Relaxed structures: Fm-3m Co2FeSi(110) on P4/mbm Nb3Si2(110)

3 cells of Co2FeSi(110) on 2 of Nb3Si2(110), with [1-1-2] along [001]; the film is strained by +2.2% and −1.8% in the plane and −0.2% along its normal. The learned potential PET-MAD placed the film on the substrate, for up to three pairs of terminations. DFT then relaxed up to 6 Å on each side of the interface, with the rest of the substrate held and the rest of the film rigid, and the same atoms of each slab alone.

The interface (36 Co, 18 Fe, 36 Nb and 42 Si atoms), relaxed in r2SCAN+rVV10:
132
Lattice="6.9948 0 0 0 9.5031 0 0 0 38.4" pbc="T T F"
Si 3.496 5.939 6.942
Si 6.994 5.939 6.942
Si 0 8.319 6.942
Si 3.498 8.319 6.942
Nb 1.749 0.672 7.336
Nb 5.246 0.672 7.336
Nb 1.748 4.081 7.335
Nb 5.245 4.081 7.335
Si 0 2.375 8.156
Si 3.497 2.375 8.156
Nb 1.749 7.127 8.648
Nb 5.246 7.127 8.648
Nb 0 0.001 9.417
Nb 3.497 0.001 9.417
Nb 3.495 4.751 9.417
Nb 6.993 4.751 9.417
Nb 1.748 2.379 10.197
Nb 5.246 2.379 10.197
Si 3.497 7.128 10.582
Si 6.994 7.128 10.582
Si 0 1.167 11.787
Si 3.497 1.167 11.787
Si 0 3.585 11.787
Si 3.497 3.585 11.787
Nb 1.749 5.495 11.787
Nb 5.246 5.495 11.787
Nb 1.749 8.759 11.787
Nb 5.246 8.759 11.787
Si 0 7.127 12.996
Si 3.497 7.127 12.996
Nb 1.749 2.376 13.418
Nb 5.246 2.376 13.418
Nb 0 0 14.162
Nb 3.497 0 14.162
Nb 0 4.752 14.162
Nb 3.497 4.752 14.162
Nb 1.747 7.132 14.901
Nb 5.244 7.134 14.904
Si -0.001 2.374 15.334
Si 3.499 2.377 15.327
Nb 1.738 0.734 16.489
Nb 5.252 0.753 16.517
Nb 1.752 4.021 16.493
Nb 5.245 4.014 16.5
Si 3.511 5.904 16.553
Si 6.979 5.906 16.552
Si 3.504 8.364 16.572
Si 6.976 8.361 16.566
Si 3.472 2.318 17.697
Si 0.025 2.415 17.727
Nb 1.743 7.117 18.017
Nb 5.241 7.138 18.092
Nb 0.021 0.116 19.048
Nb 3.516 4.656 18.999
Nb 6.964 4.751 19.027
Nb 3.449 9.484 19.114
Nb 5.212 2.384 19.471
Nb 1.79 2.39 19.566
Si 3.343 6.963 19.965
Si 0.136 7.246 19.951
Fe 1.602 4.971 21.377
Si 1.674 0.319 21.519
Co 3.967 1.089 21.634
Fe 6.395 1.683 21.596
Si 3.839 3.445 21.56
Fe 4.11 8.276 21.645
Co 6.424 8.801 21.631
Co 6.287 4.087 21.651
Co 1.756 7.45 21.67
Co 3.911 5.762 21.775
Si 6.16 6.373 21.815
Co 1.596 2.63 21.922
Si 5.167 0.204 23.544
Fe 2.835 1.794 23.646
Co 5.135 2.556 23.597
Co 2.785 4.197 23.637
Fe 5.121 4.909 23.621
Co 0.485 5.726 23.615
Si 2.779 6.554 23.608
Fe 0.509 8.113 23.605
Co 2.815 8.936 23.622
Co 0.502 0.969 23.663
Si 0.408 3.382 23.662
Co 5.134 7.332 23.661
Si 1.647 0.199 25.589
Co 3.997 0.993 25.597
Fe 6.301 1.777 25.572
Co 1.631 2.576 25.606
Si 3.967 3.367 25.566
Co 6.298 4.163 25.607
Fe 1.64 4.952 25.581
Co 3.961 5.742 25.597
Si 6.305 6.533 25.578
Co 1.647 7.33 25.6
Fe 3.966 8.127 25.58
Co 6.297 8.904 25.588
Si 5.135 0.2 27.552
Co 0.472 0.992 27.552
Fe 2.803 1.784 27.552
Co 5.135 2.576 27.552
Si 0.472 3.368 27.552
Co 2.803 4.16 27.552
Fe 5.135 4.952 27.552
Co 0.472 5.744 27.552
Si 2.803 6.536 27.552
Co 5.135 7.328 27.552
Fe 0.472 8.12 27.552
Co 2.803 8.912 27.552
Si 1.637 0.2 29.523
Co 3.969 0.992 29.523
Fe 6.301 1.784 29.523
Co 1.637 2.576 29.523
Si 3.969 3.368 29.523
Co 6.301 4.16 29.523
Fe 1.637 4.952 29.523
Co 3.969 5.744 29.523
Si 6.301 6.536 29.523
Co 1.637 7.328 29.523
Fe 3.969 8.12 29.523
Co 6.301 8.912 29.523
Si 5.135 0.2 31.494
Co 0.472 0.992 31.494
Fe 2.803 1.784 31.494
Co 5.135 2.576 31.494
Si 0.472 3.368 31.494
Co 2.803 4.16 31.494
Fe 5.135 4.952 31.494
Co 0.472 5.744 31.494
Si 2.803 6.536 31.494
Co 5.135 7.328 31.494
Fe 0.472 8.12 31.494
Co 2.803 8.912 31.494

The strained slab of Fm-3m Co2FeSi(110) alone (36 Co, 18 Fe and 18 Si atoms), relaxed in r2SCAN+rVV10:
72
Lattice="6.9948 0 0 0 9.5031 0 0 0 23.04" pbc="T T F"
Si 1.409 0.655 6.574
Fe 6.072 2.239 6.576
Si 3.74 3.822 6.574
Fe 1.409 5.406 6.576
Si 6.072 6.99 6.574
Fe 3.74 8.574 6.576
Co 3.72 1.478 6.688
Co 1.429 2.999 6.688
Co 6.051 4.646 6.688
Co 3.761 6.167 6.688
Co 1.388 7.814 6.688
Co 6.093 9.334 6.688
Si 4.906 0.655 8.533
Si 0.243 3.822 8.533
Si 2.575 6.99 8.533
Co 0.238 1.454 8.593
Fe 2.575 2.239 8.577
Co 4.912 3.023 8.593
Co 2.569 4.622 8.593
Fe 4.906 5.406 8.577
Co 0.249 6.191 8.593
Co 4.901 7.79 8.593
Fe 0.243 8.574 8.577
Co 2.58 9.358 8.593
Si 1.409 0.654 10.533
Fe 6.072 2.238 10.534
Si 3.74 3.822 10.533
Fe 1.409 5.406 10.534
Si 6.072 6.99 10.533
Fe 3.74 8.574 10.534
Co 3.751 1.448 10.554
Co 1.398 3.029 10.554
Co 6.083 4.616 10.554
Co 3.729 6.196 10.554
Co 1.419 7.784 10.554
Co 6.061 9.364 10.554
Si 4.906 0.655 12.505
Co 0.243 1.446 12.505
Fe 2.575 2.239 12.505
Co 4.906 3.03 12.505
Si 0.243 3.822 12.505
Co 2.575 4.614 12.505
Fe 4.906 5.406 12.505
Co 0.243 6.198 12.505
Si 2.575 6.99 12.505
Co 4.906 7.782 12.505
Fe 0.243 8.574 12.505
Co 2.575 9.366 12.505
Si 1.409 0.655 14.476
Co 3.74 1.446 14.476
Fe 6.072 2.239 14.476
Co 1.409 3.03 14.476
Si 3.74 3.822 14.476
Co 6.072 4.614 14.476
Fe 1.409 5.406 14.476
Co 3.74 6.198 14.476
Si 6.072 6.99 14.476
Co 1.409 7.782 14.476
Fe 3.74 8.574 14.476
Co 6.072 9.366 14.476
Si 4.906 0.655 16.447
Co 0.243 1.446 16.447
Fe 2.575 2.239 16.447
Co 4.906 3.03 16.447
Si 0.243 3.822 16.447
Co 2.575 4.614 16.447
Fe 4.906 5.406 16.447
Co 0.243 6.198 16.447
Si 2.575 6.99 16.447
Co 4.906 7.782 16.447
Fe 0.243 8.574 16.447
Co 2.575 9.366 16.447

The interface (36 Co, 18 Fe, 36 Nb and 42 Si atoms), relaxed in r2SCAN+rVV10:
132
Lattice="6.9948 0 0 0 9.5031 0 0 0 38.4" pbc="T T F"
Si 3.488 7.126 6.739
Si 6.985 7.126 6.739
Nb 1.752 2.376 7.325
Nb 5.249 2.376 7.325
Nb 3.495 0.04 7.826
Nb 6.993 0.04 7.826
Nb 0.003 4.71 7.829
Nb 3.5 4.71 7.829
Nb 1.748 7.131 8.69
Nb 5.245 7.131 8.69
Si 0.002 2.374 9.079
Si 3.499 2.374 9.079
Si 0.001 5.907 10.214
Si 3.498 5.907 10.214
Si 0 8.349 10.215
Si 3.497 8.349 10.215
Nb 1.749 0.753 10.273
Nb 5.247 0.753 10.273
Nb 1.751 4.001 10.273
Nb 5.249 4.001 10.273
Si 0 2.376 11.446
Si 3.497 2.376 11.446
Nb 1.748 7.128 11.874
Nb 5.246 7.128 11.874
Nb 0 0 12.597
Nb 3.497 0 12.597
Nb 0 4.752 12.597
Nb 3.497 4.752 12.597
Nb 1.749 2.376 13.341
Nb 5.246 2.376 13.341
Si 0 7.127 13.764
Si 3.497 7.127 13.764
Si 0 1.167 14.973
Si 3.497 1.167 14.973
Si 0 3.585 14.973
Si 3.497 3.585 14.973
Nb 1.749 5.495 14.973
Nb 5.246 5.495 14.973
Nb 1.749 8.759 14.973
Nb 5.246 8.759 14.973
Si 0.016 7.125 16.177
Si 3.484 7.123 16.185
Nb 1.744 2.378 16.587
Nb 5.244 2.371 16.592
Nb 0.002 0.003 17.35
Nb 3.484 0.002 17.355
Nb 0.008 4.745 17.351
Nb 3.492 4.746 17.361
Nb 5.262 7.136 18.029
Nb 1.744 7.129 18.106
Si 0.008 2.363 18.572
Si 3.467 2.379 18.567
Nb 5.235 0.739 19.487
Nb 5.263 3.989 19.499
Nb 1.67 4.054 19.542
Nb 1.749 0.741 19.587
Si 3.523 5.893 19.773
Si 6.938 5.97 19.779
Si 3.523 8.269 19.79
Si 6.984 8.37 19.801
Fe 6.655 2.598 21.473
Co 4.25 1.944 21.738
Fe 1.884 5.833 21.68
Co 6.633 0.182 21.788
Co 6.578 5.03 21.842
Co 1.943 8.271 21.757
Fe 4.256 9.063 21.834
Si 4.178 4.293 21.87
Co 4.168 6.665 21.922
Co 1.917 3.439 21.97
Si 6.49 7.353 21.996
Si 1.939 1.135 22.057
Si 5.426 1.093 23.687
Co 0.712 1.884 23.829
Fe 3.131 2.665 23.815
Co 5.434 3.439 23.764
Si 0.728 4.248 23.772
Co 3.057 5.059 23.817
Fe 5.394 5.812 23.792
Co 0.752 6.611 23.802
Si 3.048 7.431 23.776
Co 5.405 8.226 23.85
Fe 0.764 8.988 23.782
Co 3.097 0.288 23.871
Co 6.574 0.29 25.762
Si 1.904 1.089 25.774
Co 4.268 1.872 25.777
Fe 6.57 2.671 25.765
Co 1.911 3.457 25.765
Si 4.25 4.246 25.753
Co 6.581 5.048 25.771
Fe 1.914 5.833 25.768
Co 4.239 6.62 25.775
Si 6.584 7.417 25.771
Co 1.921 8.214 25.777
Fe 4.256 9.002 25.792
Co 3.079 0.289 27.738
Si 5.411 1.081 27.738
Co 0.748 1.873 27.738
Fe 3.079 2.665 27.738
Co 5.411 3.457 27.738
Si 0.748 4.249 27.738
Co 3.079 5.041 27.738
Fe 5.411 5.833 27.738
Co 0.748 6.625 27.738
Si 3.079 7.417 27.738
Co 5.411 8.209 27.738
Fe 0.748 9.001 27.738
Co 6.576 0.289 29.709
Si 1.913 1.081 29.709
Co 4.245 1.873 29.709
Fe 6.576 2.665 29.709
Co 1.913 3.457 29.709
Si 4.245 4.249 29.709
Co 6.576 5.041 29.709
Fe 1.913 5.833 29.709
Co 4.245 6.625 29.709
Si 6.576 7.417 29.709
Co 1.913 8.209 29.709
Fe 4.245 9.001 29.709
Co 3.079 0.289 31.68
Si 5.411 1.081 31.68
Co 0.748 1.873 31.68
Fe 3.079 2.665 31.68
Co 5.411 3.457 31.68
Si 0.748 4.249 31.68
Co 3.079 5.041 31.68
Fe 5.411 5.833 31.68
Co 0.748 6.625 31.68
Si 3.079 7.417 31.68
Co 5.411 8.209 31.68
Fe 0.748 9.001 31.68

The interface (36 Co, 18 Fe, 36 Nb and 42 Si atoms), relaxed in r2SCAN+rVV10:
132
Lattice="6.9948 0 0 0 9.5031 0 0 0 40.32" pbc="T T F"
Si 0 6.14 7.34
Si 3.497 6.14 7.34
Nb 1.75 4.236 7.554
Nb 5.247 4.236 7.554
Si 0 2.38 8.312
Si 3.498 2.38 8.312
Nb 1.749 7.166 8.986
Nb 5.247 7.166 8.986
Nb 0.002 0.028 9.56
Nb 3.5 0.028 9.56
Nb 3.496 4.78 9.662
Nb 6.993 4.78 9.662
Nb 1.749 2.35 10.341
Nb 5.247 2.35 10.341
Si -0.001 7.174 10.807
Si 3.497 7.174 10.807
Si 0.001 1.168 11.944
Si 3.498 1.168 11.944
Si 0 3.56 11.975
Si 3.498 3.56 11.975
Nb 1.75 5.499 12.017
Nb 5.247 5.499 12.017
Nb 1.75 8.775 12.016
Nb 5.248 8.775 12.016
Si 0 7.127 13.175
Si 3.497 7.127 13.175
Nb 1.749 2.376 13.598
Nb 5.246 2.376 13.598
Nb 0 0 14.342
Nb 3.497 0 14.342
Nb 0 4.752 14.342
Nb 3.497 4.752 14.342
Nb 1.749 7.127 15.086
Nb 5.246 7.127 15.086
Si 0 2.376 15.509
Si 3.497 2.376 15.509
Nb 1.752 0.729 16.641
Nb 5.246 0.721 16.654
Nb 1.746 3.999 16.699
Nb 5.248 3.995 16.697
Si 0.006 5.945 16.713
Si 3.489 5.946 16.707
Si 0.002 8.337 16.775
Si 3.492 8.341 16.783
Si 0.003 2.277 17.894
Si 3.505 2.282 17.898
Nb 5.236 7.137 18.361
Nb 1.749 7.173 18.429
Nb 0.007 4.684 18.972
Nb 3.467 4.698 18.977
Nb 0.019 9.436 19.232
Nb 3.516 9.417 19.261
Nb 1.765 2.195 19.704
Nb 5.262 2.151 19.725
Si 3.564 7.167 20.539
Si 6.888 7.207 20.498
Nb 5.257 5.195 20.98
Nb 1.67 5.31 21.065
Si 0.026 3.25 21.198
Si 3.466 3.311 21.194
Fe 6.39 9.36 22.303
Co 4.02 8.573 22.766
Co 1.724 0.619 22.866
Si 4.057 1.421 22.898
Fe 1.749 2.978 22.856
Fe 4.005 6.243 22.945
Co 6.506 6.943 22.888
Co 6.326 2.205 23.039
Si 1.753 7.738 22.967
Co 4.084 3.841 23.225
Si 6.501 4.612 23.181
Co 1.808 5.373 23.368
Si 0.595 1.413 24.827
Si 5.243 7.79 24.756
Fe 2.911 9.346 24.805
Co 5.242 0.609 24.859
Co 2.917 2.209 24.941
Co 0.549 8.58 24.86
Fe 5.269 2.987 24.992
Co 0.604 3.774 25.022
Co 5.249 5.426 24.993
Fe 0.528 6.236 25.008
Co 2.924 6.996 24.999
Si 2.967 4.572 25.08
Fe 6.407 9.353 26.844
Co 1.75 0.625 26.865
Si 4.096 1.408 26.864
Co 6.443 2.211 26.926
Fe 1.764 2.99 26.914
Si 6.418 4.599 26.918
Co 1.75 5.402 26.938
Fe 4.081 6.199 26.919
Co 6.375 6.993 26.93
Si 1.728 7.787 26.872
Co 4.083 8.567 26.875
Co 4.092 3.788 26.954
Co 5.25 0.636 28.868
Si 0.586 1.428 28.868
Co 2.918 2.22 28.868
Fe 5.25 3.012 28.868
Co 0.586 3.804 28.868
Si 2.918 4.596 28.868
Co 5.25 5.388 28.868
Fe 0.586 6.18 28.868
Co 2.918 6.972 28.868
Si 5.25 7.764 28.868
Co 0.586 8.556 28.868
Fe 2.918 9.347 28.868
Co 1.752 0.636 30.838
Si 4.084 1.428 30.838
Co 6.415 2.22 30.838
Fe 1.752 3.012 30.838
Co 4.084 3.804 30.838
Si 6.415 4.596 30.838
Co 1.752 5.388 30.838
Fe 4.084 6.18 30.838
Co 6.415 6.972 30.838
Si 1.752 7.764 30.838
Co 4.084 8.556 30.838
Fe 6.415 9.347 30.838
Co 5.25 0.636 32.809
Si 0.586 1.428 32.809
Co 2.918 2.22 32.809
Fe 5.25 3.012 32.809
Co 0.586 3.804 32.809
Si 2.918 4.596 32.809
Co 5.25 5.388 32.809
Fe 0.586 6.18 32.809
Co 2.918 6.972 32.809
Si 5.25 7.764 32.809
Co 0.586 8.556 32.809
Fe 2.918 9.347 32.809
